Relaxed crystal structures

NaSmCoWO6 (P21), relaxed in r2SCAN+U:
{"group": "P2_1", "cell": {"a": 5.415, "b": 5.543, "c": 7.83, "beta": 90.3}, "sites": [["Na", "2a", 0.246, 0, 0.0007], ["Sm", "2a", 0.2627, 0.0906, 0.5001], ["Co", "2a", 0.2505, 0.5391, 0.7525], ["W", "2a", 0.2418, 0.535, 0.2328], ["O", "2a", 0.0448, 0.219, 0.7793], ["O", "2a", 0.0715, 0.2414, 0.2148], ["O", "2a", 0.1563, 0.508, 0.4936], ["O", "2a", 0.3302, 0.5652, 0.0107], ["O", "2a", 0.4446, 0.8082, 0.3092], ["O", "2a", 0.4725, 0.835, 0.6927]]}

CaLaFeWO6 (P21), relaxed in r2SCAN+U:
{"group": "P2_1", "cell": {"a": 5.553, "b": 5.736, "c": 7.828, "beta": 89.11}, "sites": [["Ca", "2a", 0.226, 0.98, -0.0019], ["La", "2a", 0.2666, 0.0858, 0.5025], ["Fe", "2a", 0.2487, 0.5373, 0.756], ["W", "2a", 0.251, 0.5365, 0.2381], ["O", "2a", 0.0412, 0.2273, 0.7985], ["O", "2a", 0.0551, 0.2465, 0.1998], ["O", "2a", 0.1639, 0.5205, 0.4843], ["O", "2a", 0.3598, 0.5685, 0.0135], ["O", "2a", 0.4518, 0.8242, 0.301], ["O", "2a", 0.465, 0.8355, 0.7008]]}
